Relaxed crystal structures

BaVCoAs2 (P4/nmm), relaxed in r2SCAN:
{"group": "P4/nmm", "origin": 2, "cell": {"a": 3.961, "c": 13.281}, "sites": [["V", "2a", 0.75, 0.25, 0], ["Co", "2b", 0.75, 0.25, 0.5], ["Ba", "2c", 0.25, 0.25, 0.2607], ["As", "2c", 0.25, 0.25, 0.8815], ["As", "2c", 0.25, 0.25, 0.5887]]}

BaVNiAs2 (P4/nmm), relaxed in r2SCAN:
{"group": "P4/nmm", "origin": 2, "cell": {"a": 4.023, "c": 13.063}, "sites": [["V", "2a", 0.75, 0.25, 0], ["Ni", "2b", 0.75, 0.25, 0.5], ["Ba", "2c", 0.25, 0.25, 0.2636], ["As", "2c", 0.25, 0.25, 0.8824], ["As", "2c", 0.25, 0.25, 0.59]]}

KVNiAs2 (P4/nmm), relaxed in r2SCAN:
{"group": "P4/nmm", "origin": 2, "cell": {"a": 4.009, "c": 13.295}, "sites": [["V", "2a", 0.75, 0.25, 0], ["Ni", "2b", 0.75, 0.25, 0.5], ["K", "2c", 0.25, 0.25, 0.2613], ["As", "2c", 0.25, 0.25, 0.8894], ["As", "2c", 0.25, 0.25, 0.586]]}

RbVNiAs2 (P4/nmm), relaxed in r2SCAN:
{"group": "P4/nmm", "origin": 2, "cell": {"a": 4.036, "c": 13.95}, "sites": [["V", "2a", 0.75, 0.25, 0], ["Ni", "2b", 0.75, 0.25, 0.5], ["Rb", "2c", 0.25, 0.25, 0.261], ["As", "2c", 0.25, 0.25, 0.8956], ["As", "2c", 0.25, 0.25, 0.5808]]}

SrVNiAs2 (P4/nmm), relaxed in r2SCAN:
{"group": "P4/nmm", "origin": 2, "cell": {"a": 3.981, "c": 12.323}, "sites": [["V", "2a", 0.75, 0.25, 0], ["Ni", "2b", 0.75, 0.25, 0.5], ["Sr", "2c", 0.25, 0.25, 0.265], ["As", "2c", 0.25, 0.25, 0.8741], ["As", "2c", 0.25, 0.25, 0.5975]]}

BaVNiAs2 (P4/nmm), relaxed in PBE:
{"group": "P4/nmm", "origin": 2, "cell": {"a": 3.965, "c": 13.241}, "sites": [["V", "2a", 0.75, 0.25, 0], ["Ni", "2b", 0.75, 0.25, 0.5], ["Ba", "2c", 0.25, 0.25, 0.2628], ["As", "2c", 0.25, 0.25, 0.883], ["As", "2c", 0.25, 0.25, 0.5953]]}
